Relaxed structures from a DFT study of Co on Al's site in GaAl7N8 (Cm)

They can include metastable forms and reference structures, such as a clean host or a free molecule. Learned potentials proposed many of the starting structures, and made any amorphous part.

A periodic cell (Al27CoGa4N32, charge +4, atomic moments summing to 1.6 μB), relaxed in r2SCAN:
64
Lattice="-5.0094 -6.2314 -5.3961 5.0094 -6.2314 5.3961 -5.0098 -6.2314 5.3975" pbc="T T T"
Al -5.035 -7.825 -2.74
N -4.445 -6.151 -1.852
Al -7.52 -9.36 -1.799
N -4.398 -9.328 -1.827
Al -2.489 -9.34 -1.803
Al -2.434 -6.216 -1.822
Al -2.408 -3.133 -1.812
N -6.92 -12.456 0.011
N -6.986 -9.357 0.01
Ga -5.012 -9.348 0.004
N -1.907 -9.338 0.002
Al -0.031 -9.284 -0.014
N -1.977 -6.226 -0.015
N -1.911 -3.117 -0.01
Ga -0.038 -0.067 -0.028
Al -2.495 -10.898 0.839
Al -7.431 -10.915 0.935
N -4.373 -10.936 0.923
Al -2.514 -7.788 0.898
N 0.615 -7.807 0.917
N -4.409 -7.749 0.903
Al -2.495 -4.663 0.905
N 0.593 -4.647 0.925
N 0.618 -1.595 0.911
N 0.582 -10.875 1.032
N -6.908 -14.013 2.705
Al -4.995 -14.023 2.698
N -1.902 -14.035 2.692
N -6.867 -10.909 2.705
Al -4.975 -10.905 2.697
N -1.785 -10.901 2.694
Co 0.009 -10.901 2.702
Al -4.997 -7.789 2.696
N -1.907 -7.78 2.694
Al -0.029 -7.753 2.66
N -1.903 -4.67 2.699
Al 0 -4.673 2.707
N 0.592 -9.429 3.509
N -4.423 -15.587 3.618
N -4.355 -12.459 3.551
Al -2.479 -12.525 3.629
N -4.387 -9.351 3.586
Al -2.505 -9.287 3.621
N 0.586 -6.25 3.6
N -4.393 -6.218 3.581
Al -2.484 -6.215 3.605
Al 2.498 -6.238 3.582
N -1.906 -12.462 5.405
Ga -5.016 -12.45 5.377
Al -0.025 -12.441 5.448
Al -5.005 -9.361 5.38
N -1.963 -9.353 5.403
Al 0.008 -6.232 5.397
N 3.05 -6.239 5.394
Ga -0.034 -9.364 5.451
Al -2.497 -14.022 6.312
Al -2.517 -10.915 6.309
N 0.61 -10.93 6.329
Al -2.492 -7.775 6.311
N 0.605 -7.774 6.297
Al 2.499 -7.803 6.292
N -1.902 -14.024 8.103
N -1.919 -10.907 8.101
Al -0.01 -10.9 8.109

A periodic cell (Al27CoGa4N32, charge -2, atomic moments summing to 1.9 μB), relaxed in r2SCAN:
64
Lattice="-5.0094 -6.2314 -5.3961 5.0094 -6.2314 5.3961 -5.0098 -6.2314 5.3975" pbc="T T T"
Al -5 -7.781 -2.685
N -4.385 -9.37 -1.859
Al -2.493 -9.339 -1.811
Al -2.517 -6.23 -1.8
Al -2.486 -3.117 -1.796
N -4.345 -6.39 -1.708
Ga -0.002 -12.442 0.012
Al 0.004 -9.362 0.015
N -6.951 -9.334 -0.005
Ga -5.006 -9.331 -0.017
N -1.913 -9.338 -0.013
Al -5 -6.222 -0.017
N -1.941 -6.224 0.016
Ga 0 -6.235 0.002
N -1.884 -3.118 0.023
N 0.675 -10.87 0.773
Al -7.513 -10.906 0.908
N -4.418 -10.933 0.881
Al -2.508 -10.898 0.91
N -4.394 -7.763 0.942
Al -2.507 -7.791 0.907
N 0.619 -7.818 0.918
Al -2.505 -4.667 0.909
N 0.623 -4.64 0.92
N 0.619 -1.589 0.923
N -6.895 -14.021 2.693
Al -5.007 -14.016 2.695
N -1.899 -14.032 2.703
Co -0.034 -10.95 2.72
N -6.87 -10.91 2.704
Al -4.947 -10.906 2.696
N -2.141 -10.897 2.689
Al -5.006 -7.787 2.705
N -1.902 -7.783 2.703
Al 0.005 -7.823 2.705
N -1.903 -4.667 2.709
Al -0.002 -4.675 2.693
N -4.386 -6.238 3.547
N -4.423 -15.563 3.584
Al -2.523 -15.572 3.6
N -4.399 -12.485 3.576
Al -2.477 -12.443 3.586
Al -2.505 -9.361 3.583
N -4.434 -9.324 3.616
N 0.703 -9.206 3.639
Al -2.496 -6.233 3.602
N 0.586 -6.217 3.575
Al 2.488 -6.239 3.582
N -1.909 -12.465 5.407
Ga 0.003 -9.364 5.357
Al -4.999 -9.339 5.406
N -1.962 -9.341 5.4
N -1.889 -6.24 5.393
Al 0.011 -6.241 5.382
N 3.042 -6.235 5.38
Al -2.5 -14.017 6.303
Al -2.492 -10.906 6.295
N 0.618 -10.937 6.336
Al -2.498 -7.782 6.302
Al 2.502 -7.789 6.303
N 0.617 -7.745 6.331
N -1.884 -14.01 8.089
N -1.896 -10.908 8.098
Al 0.007 -10.904 8.107

A periodic cell (Al27CoGa4N32, charge -4), relaxed in r2SCAN:
64
Lattice="-5.0094 -6.2314 -5.3961 5.0094 -6.2314 5.3961 -5.0098 -6.2314 5.3975" pbc="T T T"
Al -5.02 -7.702 -2.715
N -4.404 -9.35 -1.905
Al -2.523 -9.318 -1.848
Al -2.529 -6.21 -1.811
Al -2.502 -3.152 -1.819
N -4.346 -6.355 -1.695
N -1.995 -9.273 -0.076
N -6.841 -9.301 -0.03
Ga -4.914 -9.317 -0.032
Al -4.989 -6.229 -0.007
N -1.947 -6.212 0.02
Ga -0.008 -6.245 0.002
N -1.902 -3.133 0.021
Al -0.003 -3.092 0.013
Al -0.053 -9.439 0.185
Ga -0.091 -12.319 0.314
Al -7.271 -10.903 0.907
N -4.367 -10.93 0.877
Al -2.343 -10.906 0.932
Al -2.524 -7.776 0.905
N 0.627 -7.801 0.909
Al -2.522 -4.672 0.92
N 0.609 -4.638 0.908
N 0.644 -1.61 0.919
N -4.397 -7.74 0.98
Co -0.325 -10.88 2.178
N -1.926 -14.053 2.701
N -6.898 -14.004 2.675
Al -5.016 -14.044 2.727
N -6.773 -10.917 2.735
Al -4.84 -10.909 2.708
Al -0.026 -7.893 2.673
N -1.934 -7.767 2.71
N -1.926 -4.67 2.716
Al -0.022 -4.677 2.685
N -2.254 -10.894 2.792
Al -5.019 -7.758 2.751
Al 2.456 -6.263 3.541
N 0.561 -6.245 3.523
N -4.449 -15.581 3.638
Al -2.544 -15.584 3.633
N -4.394 -12.517 3.591
Al -2.478 -12.477 3.604
N -4.442 -9.3 3.636
Al -2.526 -9.326 3.61
N 0.672 -9.294 3.608
N -4.424 -6.224 3.626
Al -2.533 -6.223 3.642
N 2.899 -6.302 5.313
N -1.896 -12.469 5.419
Ga 0.01 -9.372 5.353
N -1.949 -9.341 5.409
N -1.79 -6.27 5.377
Al 0.106 -6.254 5.367
N -4.003 -17.041 6.14
Al -2.495 -14.045 6.289
Al -2.506 -10.906 6.284
Al -2.487 -7.764 6.29
Al 2.478 -7.807 6.297
N 0.601 -10.941 6.359
N 0.603 -7.786 6.354
N -1.897 -14.036 8.071
N -1.916 -10.91 8.083
Al -0.007 -10.914 8.159

A periodic cell (Al27CoGa4N32, charge -4, atomic moments summing to 1.8 μB), relaxed in r2SCAN:
64
Lattice="-5.0094 -6.2314 -5.3961 5.0094 -6.2314 5.3961 -5.0098 -6.2314 5.3975" pbc="T T T"
Al -5.019 -7.677 -2.747
N -4.39 -9.329 -1.914
Al -2.511 -9.331 -1.822
Al -2.536 -6.206 -1.797
Al -2.51 -3.147 -1.81
N -4.376 -6.318 -1.695
N -6.829 -9.3 -0.049
Ga -4.909 -9.312 -0.043
N -1.977 -9.285 -0.03
Al -5.006 -6.23 0.012
N -1.958 -6.218 0.026
Ga -0.014 -6.248 0.009
N -1.905 -3.146 0.025
Al -0.004 -3.072 0.007
Al -0.025 -9.49 0.06
Ga -0.087 -12.196 0.178
Al -2.356 -10.954 0.894
Al -7.237 -10.884 0.921
N -4.383 -10.917 0.89
Al -2.519 -7.779 0.918
N 0.6 -7.834 0.895
Al -2.537 -4.678 0.924
N 0.604 -4.629 0.896
N 0.629 -1.558 0.884
N -4.394 -7.743 0.967
Co -0.212 -11.016 2.298
N -6.917 -14.004 2.696
Al -5.029 -14.034 2.732
N -1.919 -14.044 2.692
Al -4.872 -10.909 2.713
Al -0.006 -7.868 2.68
Al -5.011 -7.77 2.735
N -1.906 -7.796 2.707
N -1.913 -4.668 2.707
Al -0.018 -4.655 2.67
N -6.771 -10.92 2.761
N -2.2 -10.905 2.757
Al 2.436 -6.27 3.542
N 0.543 -6.224 3.497
N -4.411 -15.563 3.609
Al -2.515 -15.578 3.613
N -4.395 -12.506 3.591
Al -2.493 -12.481 3.599
N -4.435 -9.312 3.624
Al -2.527 -9.342 3.602
N 0.673 -9.254 3.646
N -4.355 -6.259 3.577
Al -2.483 -6.237 3.631
N 2.738 -6.354 5.322
N -1.915 -12.475 5.416
Ga -0.013 -9.377 5.378
N -1.97 -9.341 5.407
N -1.778 -6.254 5.384
Al 0.153 -6.261 5.367
N -3.966 -16.926 6.308
Al -2.515 -14.066 6.282
Al -2.513 -10.906 6.288
Al 2.441 -7.842 6.306
Al -2.498 -7.749 6.288
N 0.583 -10.946 6.379
N 0.562 -7.808 6.375
N -1.897 -14.038 8.065
N -1.929 -10.917 8.086
Al -0.019 -10.928 8.21

A periodic cell (Al27CoGa4N32, charge -3, atomic moments summing to 1.2 μB), relaxed in r2SCAN:
64
Lattice="-5.0094 -6.2314 -5.3961 5.0094 -6.2314 5.3961 -5.0098 -6.2314 5.3975" pbc="T T T"
Al -5.023 -7.678 -2.734
N -4.393 -9.325 -1.88
Al -2.507 -9.328 -1.813
Al -2.534 -6.212 -1.797
Al -2.512 -3.131 -1.808
N -4.363 -6.324 -1.691
N -6.887 -9.312 -0.02
Ga -4.954 -9.32 -0.025
N -1.918 -9.327 -0.017
Al 0.005 -9.347 0.029
Al -4.991 -6.231 0.007
N -1.947 -6.226 0.024
Ga -0.006 -6.233 0.006
N -1.898 -3.133 0.02
Al 0.002 -3.118 0.007
Ga -0.068 -12.409 0.223
Al -7.398 -10.891 0.899
N -4.382 -10.926 0.891
Al -2.507 -7.792 0.92
N 0.62 -7.801 0.92
Al -2.516 -4.675 0.921
N 0.616 -4.645 0.92
N 0.662 -1.649 0.909
Al -2.411 -10.928 0.951
N -4.386 -7.755 0.971
Co -0.192 -11.116 2.27
N -6.9 -14.007 2.7
Al -5.013 -14.015 2.702
N -1.928 -14.047 2.702
N -6.839 -10.91 2.713
Al -4.921 -10.907 2.701
Al -5.013 -7.769 2.741
N -1.911 -7.782 2.717
Al -0.002 -7.835 2.705
N -1.914 -4.673 2.717
Al -0.01 -4.653 2.695
N -2.175 -10.894 2.773
N -4.431 -15.559 3.586
Al -2.526 -15.579 3.611
N -4.401 -12.491 3.585
Al -2.484 -12.468 3.603
N -4.442 -9.323 3.621
Al -2.525 -9.341 3.613
N 0.675 -9.254 3.612
N -4.412 -6.234 3.614
Al -2.52 -6.231 3.633
N 0.572 -6.212 3.552
Al 2.469 -6.247 3.559
N 2.951 -6.276 5.335
N -1.899 -12.468 5.42
Ga 0.015 -9.367 5.352
N -1.941 -9.347 5.41
N -1.84 -6.25 5.397
Al 0.06 -6.235 5.378
N -4.161 -17.016 6.089
Al -2.495 -14.031 6.298
Al -2.498 -10.904 6.295
Al -2.48 -7.784 6.302
N 0.605 -7.761 6.336
Al 2.486 -7.801 6.299
N 0.607 -10.938 6.355
N -1.892 -14.022 8.08
N -1.906 -10.904 8.096
Al 0.001 -10.916 8.142

A periodic cell (Al27CoGa4N32, charge -1, atomic moments summing to 2.8 μB), relaxed in r2SCAN:
64
Lattice="-5.0094 -6.2314 -5.3961 5.0094 -6.2314 5.3961 -5.0098 -6.2314 5.3975" pbc="T T T"
Al -4.999 -7.791 -2.688
N -4.379 -9.363 -1.845
Al -2.486 -9.345 -1.804
Al -2.52 -6.234 -1.801
Al -2.487 -3.113 -1.797
N -4.38 -6.33 -1.742
N -6.957 -9.338 -0.007
Ga -5.01 -9.344 -0.009
N -1.901 -9.346 -0.002
Al -4.996 -6.243 0.001
N -1.949 -6.231 0.009
Ga -0.003 -6.234 0.002
N -1.893 -3.115 0.015
Al 0.008 -3.112 0.008
N 0.651 -10.873 0.815
Al -7.512 -10.908 0.901
N -4.411 -10.935 0.908
Al -2.51 -10.901 0.909
N -4.391 -7.772 0.936
Al -2.501 -7.796 0.907
N 0.615 -7.82 0.921
Al -2.505 -4.67 0.903
N 0.618 -4.643 0.921
N 0.616 -1.588 0.922
N -6.901 -14.021 2.696
Al -5.008 -14.014 2.701
N -1.895 -14.024 2.701
N -6.9 -10.909 2.701
Al -4.992 -10.908 2.702
N -2.04 -10.899 2.7
Co -0.019 -10.904 2.702
Al -5.007 -7.79 2.704
N -1.895 -7.793 2.702
Al 0.009 -7.791 2.706
N -1.899 -4.669 2.701
Al 0.002 -4.672 2.697
N -4.379 -6.237 3.543
N -4.415 -15.572 3.578
Al -2.512 -15.574 3.591
N -4.397 -12.472 3.57
Al -2.492 -12.456 3.594
Al -2.521 -9.351 3.59
N -4.433 -9.338 3.608
N 0.666 -9.257 3.61
Al -2.487 -6.234 3.595
N 0.595 -6.216 3.59
Al 2.498 -6.233 3.59
Ga -5.007 -18.687 5.393
Al -4.998 -15.582 5.391
N -1.901 -12.464 5.403
N -1.958 -9.346 5.397
Ga 0.002 -9.34 5.387
N -1.893 -6.24 5.394
Al 0.009 -6.233 5.393
N 3.052 -6.231 5.39
Al -2.501 -14.018 6.302
Al -2.497 -10.909 6.298
N 0.612 -10.936 6.318
Al -2.5 -7.786 6.301
Al 2.508 -7.788 6.303
N 0.618 -7.747 6.329
N -1.89 -14.011 8.093
N -1.893 -10.91 8.096
Al 0.008 -10.908 8.096

A periodic cell (Al27CoGa4N32, charge +1, atomic moments summing to 0.9 μB), relaxed in r2SCAN:
64
Lattice="-5.0094 -6.2314 -5.3961 5.0094 -6.2314 5.3961 -5.0098 -6.2314 5.3975" pbc="T T T"
Al -5.023 -7.821 -2.703
N -4.384 -9.353 -1.832
Al -2.489 -9.346 -1.805
N -4.441 -6.25 -1.775
Al -2.495 -6.234 -1.803
Al -2.463 -3.128 -1.812
N -6.919 -12.452 0.009
N -6.97 -9.348 0.002
Ga -5.011 -9.346 0.003
N -1.903 -9.335 0
N -1.956 -6.228 -0.008
N -1.909 -3.116 -0.009
Al -7.49 -10.898 0.915
N -4.379 -10.937 0.927
Al -2.487 -10.896 0.873
N 0.594 -10.831 0.934
N -4.399 -7.763 0.932
Al -2.51 -7.785 0.901
N 0.614 -7.8 0.908
Al -2.5 -4.671 0.906
N 0.61 -4.638 0.921
N 0.613 -1.584 0.925
N -6.905 -14.012 2.702
Al -4.998 -14.017 2.695
N -1.901 -14.036 2.695
N -6.901 -10.916 2.702
Al -4.999 -10.91 2.699
N -1.841 -10.907 2.702
Co 0.034 -10.93 2.702
Al -5.004 -7.789 2.709
N -1.903 -7.786 2.697
Al -0.017 -7.767 2.663
N -1.898 -4.671 2.7
Al 0 -4.676 2.7
N -4.356 -12.456 3.546
N 0.603 -9.364 3.514
N -4.419 -15.576 3.596
Al -2.515 -15.586 3.592
Al -2.462 -12.492 3.612
N -4.403 -9.354 3.595
Al -2.502 -9.321 3.605
N -4.386 -6.225 3.573
Al -2.489 -6.222 3.599
N 0.591 -6.243 3.596
Al 2.497 -6.233 3.589
Al -5.019 -15.531 5.384
N -1.903 -12.464 5.41
Al -0.009 -12.468 5.434
Ga -5.007 -12.446 5.381
Ga -0.019 -9.367 5.407
Al -5.002 -9.348 5.398
N -1.957 -9.346 5.398
Al 0.007 -6.231 5.396
N 3.053 -6.233 5.395
Ga 4.991 -6.246 5.398
Al -2.503 -14.017 6.304
Al -2.509 -10.909 6.307
N 0.614 -10.938 6.321
Al -2.501 -7.78 6.305
N 0.609 -7.768 6.3
Al 2.502 -7.797 6.295
N -1.902 -14.025 8.103
N -1.901 -10.909 8.099
Al -0.002 -10.903 8.103

A periodic cell (Al27CoGa4N32, charge +1, atomic moments summing to 2.7 μB), relaxed in r2SCAN:
64
Lattice="-5.0094 -6.2314 -5.3961 5.0094 -6.2314 5.3961 -5.0098 -6.2314 5.3975" pbc="T T T"
Al -5.013 -7.818 -2.707
N -4.38 -9.351 -1.833
Al -2.483 -9.35 -1.804
N -4.424 -6.253 -1.791
Al -2.488 -6.235 -1.818
Al -2.46 -3.126 -1.818
N -6.909 -12.463 0.004
N -1.951 -12.462 0.004
N -6.968 -9.35 0
Ga -5.01 -9.345 0.001
N -1.896 -9.34 0.005
N -1.964 -6.231 -0.013
N -1.913 -3.117 -0.01
Ga -0.007 -0.024 -0.007
Al -7.485 -10.911 0.902
N -4.379 -10.935 0.929
Al -2.49 -10.896 0.878
N 0.619 -10.865 0.909
N -4.398 -7.761 0.924
Al -2.508 -7.787 0.903
N 0.614 -7.807 0.919
Al -2.505 -4.671 0.903
N 0.604 -4.642 0.92
N 0.612 -1.593 0.92
N -6.902 -14.018 2.7
Al -5 -14.02 2.699
N -1.896 -14.031 2.697
N -6.899 -10.914 2.694
Al -4.998 -10.906 2.703
N -1.885 -10.89 2.734
Co 0.015 -10.912 2.701
Al -5.005 -7.787 2.702
N -1.902 -7.782 2.699
Al -0.015 -7.762 2.679
N -1.896 -4.668 2.696
Al 0.002 -4.673 2.702
N 0.603 -9.341 3.548
N -4.416 -15.578 3.596
Al -2.513 -15.585 3.591
N -4.369 -12.459 3.551
Al -2.477 -12.492 3.616
N -4.413 -9.347 3.595
Al -2.515 -9.31 3.611
N -4.384 -6.228 3.562
Al -2.488 -6.22 3.595
N 0.596 -6.235 3.599
Al 2.5 -6.231 3.591
Al -5.007 -15.546 5.391
Ga -5.011 -12.454 5.386
N -1.905 -12.464 5.408
Al -0.011 -12.465 5.424
Al -5.005 -9.351 5.395
Ga -0.028 -9.353 5.42
N -1.964 -9.345 5.402
Al 0.011 -6.232 5.398
Al -2.502 -14.018 6.305
Al -2.512 -10.909 6.306
N 0.61 -10.935 6.315
Al -2.502 -7.785 6.306
N 0.614 -7.762 6.31
Al 2.505 -7.797 6.297
N -1.901 -14.021 8.1
N -1.899 -10.911 8.098
Al -0.001 -10.905 8.101

A periodic cell (Al27CoGa4N32, charge +1, atomic moments summing to 4.4 μB), relaxed in r2SCAN:
64
Lattice="-5.0094 -6.2314 -5.3961 5.0094 -6.2314 5.3961 -5.0098 -6.2314 5.3975" pbc="T T T"
Al -5.016 -7.815 -2.711
N -4.383 -9.346 -1.834
Al -2.487 -9.346 -1.805
N -4.411 -6.245 -1.795
Al -2.481 -6.23 -1.806
Al -2.454 -3.118 -1.8
N -6.912 -12.462 0.004
N -6.971 -9.349 0.002
Ga -5.014 -9.347 -0.002
N -1.9 -9.345 0.002
N -1.958 -6.231 -0.003
Ga -0.003 -6.226 -0.002
N -1.902 -3.114 0.002
Al -7.479 -10.91 0.91
N -4.394 -10.935 0.921
Al -2.509 -10.901 0.871
N 0.615 -10.877 0.911
N -4.398 -7.76 0.92
Al -2.506 -7.791 0.901
N 0.616 -7.818 0.92
Al -2.497 -4.67 0.907
N 0.613 -4.644 0.922
N 0.617 -1.59 0.919
N -6.906 -14.015 2.701
Al -5.004 -14.018 2.701
N -1.898 -14.027 2.7
N -6.9 -10.909 2.703
Al -4.998 -10.907 2.7
N -1.908 -10.899 2.698
Co 0 -10.903 2.699
Al -5.005 -7.788 2.7
N -1.899 -7.791 2.698
Al -0.009 -7.767 2.684
N -1.897 -4.669 2.7
Al 0.001 -4.671 2.701
N -4.418 -15.579 3.596
Al -2.513 -15.585 3.593
N -4.379 -12.461 3.558
Al -2.492 -12.49 3.611
N -4.414 -9.347 3.596
Al -2.519 -9.318 3.606
N 0.628 -9.336 3.565
N -4.382 -6.229 3.558
Al -2.486 -6.224 3.596
N 0.593 -6.233 3.597
Al 2.497 -6.231 3.587
Al -5.014 -15.551 5.387
N -1.9 -12.462 5.4
Al -0.002 -12.459 5.424
Al -5.002 -9.353 5.399
N -1.956 -9.347 5.395
Ga -0.015 -9.35 5.425
Ga -5.024 -6.263 5.378
Al 0.008 -6.232 5.396
N 3.055 -6.232 5.393
Al -2.501 -14.019 6.303
Al -2.506 -10.909 6.304
N 0.617 -10.934 6.319
Al -2.499 -7.783 6.303
N 0.614 -7.758 6.315
Al 2.506 -7.793 6.299
N -1.899 -14.018 8.098
N -1.899 -10.908 8.097
Al -0.001 -10.906 8.1

A periodic cell (Al27CoGa4N32, charge +3, atomic moments summing to 2.6 μB), relaxed in r2SCAN:
64
Lattice="-5.0094 -6.2314 -5.3961 5.0094 -6.2314 5.3961 -5.0098 -6.2314 5.3975" pbc="T T T"
Al -5.026 -7.839 -2.711
Al -7.517 -9.364 -1.797
N -4.379 -9.343 -1.816
Al -2.481 -9.347 -1.801
N -4.456 -6.197 -1.792
Al -2.45 -6.222 -1.803
Al -2.412 -3.127 -1.804
N -6.916 -12.451 0.017
Al -4.997 -12.464 0.003
N -1.946 -12.466 0.007
N -6.973 -9.351 0.013
Ga -5.006 -9.346 0.011
N -1.894 -9.337 0.01
N -1.963 -6.228 -0.005
N -1.907 -3.115 -0.002
Ga -0.023 -0.054 -0.015
Al -2.492 -10.896 0.843
Al -7.441 -10.902 0.927
N -4.37 -10.938 0.935
N -4.398 -7.762 0.933
Al -2.508 -7.787 0.906
N 0.623 -7.802 0.916
Al -2.489 -4.669 0.918
N 0.609 -4.642 0.929
N 0.623 -1.586 0.931
N 0.587 -10.829 0.991
N -6.907 -14.008 2.712
Al -4.994 -14.021 2.699
N -1.894 -14.036 2.703
N -6.883 -10.911 2.708
Al -4.984 -10.909 2.706
N -1.81 -10.922 2.715
Co 0.016 -10.919 2.706
Al -4.995 -7.789 2.713
N -1.896 -7.788 2.702
Al -0.017 -7.744 2.659
N -1.887 -4.671 2.707
Al 0.008 -4.672 2.71
N 0.6 -9.4 3.504
N -4.411 -15.575 3.604
N -4.356 -12.459 3.553
Al -2.476 -12.528 3.643
N -4.393 -9.355 3.599
Al -2.508 -9.288 3.632
N -4.379 -6.219 3.582
Al -2.478 -6.215 3.606
N 0.6 -6.247 3.606
Al 2.506 -6.229 3.59
Al -5.021 -15.51 5.372
N -1.895 -12.464 5.418
Ga -5.005 -12.442 5.387
Al -4.997 -9.356 5.402
N -1.951 -9.35 5.406
Al -0.012 -12.462 5.467
Ga -0.025 -9.37 5.45
Al -2.493 -14.019 6.317
Al -2.508 -10.913 6.319
N 0.625 -10.935 6.329
Al -2.49 -7.776 6.315
N 0.615 -7.77 6.3
Al 2.509 -7.799 6.304
N -1.897 -14.024 8.111
N -1.897 -10.907 8.106
Al 0 -10.898 8.113

A periodic cell (Al27CoGa4N32, charge -2, atomic moments summing to 1.9 μB), relaxed in r2SCAN:
64
Lattice="-5.0094 -6.2314 -5.3961 5.0094 -6.2314 5.3961 -5.0098 -6.2314 5.3975" pbc="T T T"
Al -5.004 -7.816 -2.692
Al -7.516 -9.37 -1.802
N -4.377 -9.376 -1.834
Al -2.468 -9.328 -1.807
Co -2.811 -6.3 -1.803
N -4.744 -6.244 -1.788
Al -2.467 -3.167 -1.808
N -6.958 -9.357 -0.01
Ga -5.011 -9.365 0.002
N -1.889 -9.369 0.008
Al -5.019 -6.251 0.023
N -1.89 -3.136 0.006
N -1.891 -6.248 0.114
N -4.38 -10.959 0.909
Al -7.492 -10.931 0.938
Al -2.5 -10.914 0.897
N 0.619 -10.891 0.921
N 0.63 -7.852 0.931
N -4.394 -7.781 0.94
Al -2.486 -7.79 0.887
Al -2.482 -4.71 0.897
N 0.633 -4.651 0.933
N 0.624 -1.615 0.917
N -6.814 -14.158 2.63
N -6.833 -10.82 2.638
N -1.909 -14.075 2.683
Al -4.994 -14.029 2.706
Al -5.01 -10.94 2.708
N -1.92 -10.891 2.68
Al -0.013 -10.912 2.7
Al -5.004 -7.816 2.714
N -1.89 -7.82 2.717
Al 0.006 -7.814 2.699
N -1.888 -4.686 2.718
Al 0.008 -4.691 2.7
N -4.395 -15.608 3.61
N -4.325 -12.483 3.56
Al -2.412 -12.484 3.601
N -4.401 -9.362 3.609
Al -2.513 -9.366 3.593
N 0.633 -9.363 3.56
N -4.374 -6.252 3.563
Al -2.475 -6.253 3.595
N 0.596 -6.254 3.597
Al 2.503 -6.252 3.602
Al -4.993 -15.594 5.401
Ga -5.021 -12.482 5.378
N -1.924 -12.483 5.447
Al -4.994 -9.374 5.401
N -1.947 -9.379 5.382
Ga 0.001 -9.368 5.398
Ga -4.998 -6.253 5.407
N -1.894 -6.254 5.394
Al 0.009 -6.253 5.403
N 3.068 -6.251 5.402
Al -2.499 -14.045 6.322
N 0.62 -10.953 6.335
Al -2.497 -10.921 6.323
Al -2.478 -7.809 6.335
N 0.638 -7.777 6.302
Al 2.517 -7.821 6.298
N -1.891 -14.023 8.117
N -1.89 -10.944 8.119
Al 0.005 -10.919 8.109

A periodic cell (Al55CoGa8N64, atomic moments summing to 3.6 μB), relaxed in r2SCAN:
128
Lattice="-10.0192 -6.2314 0.0014 10.0192 -6.2314 -0.0014 -0.0004 -6.2314 10.7936" pbc="T T T"
N -1.902 -9.348 0.004
Al 0.003 -9.348 0.004
Ga 5.005 -9.349 -0.001
Al -5.004 -6.231 0.002
Ga 0 -6.231 0.001
N 3.105 -6.232 0.003
Al 5.012 -6.231 0.002
N 8.058 -6.232 -0.002
Ga 10.012 -6.231 0
N -1.902 -3.115 0.004
Al 0.004 -3.114 0.004
Ga 5.005 -3.113 -0.001
Al -2.504 -10.901 0.908
N 0.611 -10.874 0.926
Al 2.503 -10.908 0.896
Al -7.516 -7.786 0.897
N -4.388 -7.755 0.921
Al -2.497 -7.792 0.906
N 0.615 -7.822 0.925
Al 2.509 -7.788 0.908
N 5.621 -7.757 0.923
Al 7.515 -7.793 0.907
N -4.388 -4.706 0.92
Al -2.497 -4.671 0.906
Al 2.509 -4.675 0.908
N 5.621 -4.704 0.923
N 0.614 -4.64 0.925
N 0.611 -1.588 0.926
Al -5.006 -10.907 2.704
N -1.9 -10.899 2.701
Al 0.002 -10.897 2.706
N 3.139 -10.873 2.665
N -6.88 -7.822 2.666
Al -4.993 -7.79 2.701
N -1.896 -7.794 2.703
Al 0.004 -7.791 2.703
N 3.113 -7.783 2.703
Al 5.013 -7.787 2.703
N 8.12 -7.796 2.7
Al -4.992 -4.673 2.7
N -1.896 -4.67 2.703
Al 0.004 -4.672 2.703
N 3.113 -4.68 2.702
Al 0.002 -1.565 2.706
Al -2.481 -12.463 3.6
N 0.538 -12.462 3.613
Co 2.505 -12.463 3.598
Al -7.496 -9.349 3.598
N -4.412 -9.349 3.601
Al -2.511 -9.348 3.596
N 0.628 -9.345 3.563
Al 2.523 -9.346 3.597
N 5.607 -9.345 3.6
Al 7.508 -9.346 3.594
N -4.379 -6.231 3.563
Al -2.482 -6.232 3.599
N 0.591 -6.231 3.6
Al 2.496 -6.232 3.593
N 5.639 -6.231 3.561
N 0.628 -3.117 3.563
N -1.911 -12.463 5.408
Al -0.006 -12.462 5.416
N 3.051 -12.463 5.449
N -6.913 -9.349 5.4
Al -5.006 -9.347 5.399
N -1.958 -9.347 5.398
Ga -0.005 -9.346 5.398
N 3.106 -9.346 5.399
Al 5.013 -9.347 5.398
N 8.061 -9.347 5.396
Ga 10.014 -9.347 5.397
Ga -5.011 -6.231 5.394
N -1.904 -6.231 5.402
Al 0.003 -6.231 5.4
N 3.051 -6.232 5.394
Ga 5.007 -6.231 5.395
Al -2.506 -14.019 6.308
N 0.609 -13.991 6.327
Al 2.5 -14.037 6.312
Al -7.512 -10.904 6.305
N -4.399 -10.871 6.322
Al -2.506 -10.907 6.308
N 0.609 -10.934 6.327
Al 2.5 -10.889 6.313
N 5.621 -10.872 6.32
Al 7.516 -10.908 6.304
N -4.398 -7.821 6.321
Al -2.503 -7.786 6.305
N 0.613 -7.756 6.322
Al 2.507 -7.791 6.303
N 5.62 -7.822 6.321
N 0.613 -4.706 6.322
N -1.901 -14.018 8.102
Al -0.002 -14.02 8.104
N 3.109 -14.029 8.103
N -6.91 -10.902 8.098
Al -5.009 -10.903 8.1
N -1.901 -10.908 8.101
Al -0.001 -10.906 8.104
N 3.109 -10.898 8.103
Al 5.008 -10.903 8.099
N 8.119 -10.91 8.098
Al -5.011 -7.792 8.1
N -1.901 -7.785 8.099
Al 0 -7.787 8.1
N 3.11 -7.793 8.097
Al 5.01 -7.791 8.099
Al 0 -4.676 8.1
Al -2.49 -15.58 8.996
N 0.589 -15.58 8.997
Al 2.494 -15.581 8.99
Al -7.499 -12.463 8.993
N -4.418 -12.463 8.994
Al -2.514 -12.463 8.993
N 0.624 -12.463 8.959
Al 2.521 -12.463 8.994
N 5.598 -12.463 8.993
Al 7.503 -12.463 8.99
N -4.386 -9.347 8.958
Al -2.49 -9.347 8.996
N 0.589 -9.346 8.997
Al 2.494 -9.346 8.99
N 5.634 -9.347 8.957
N 0.623 -6.231 8.959
N 3.051 -15.577 10.786
N -6.912 -12.463 10.793
N -1.954 -12.463 10.793
N 3.05 -9.349 10.786
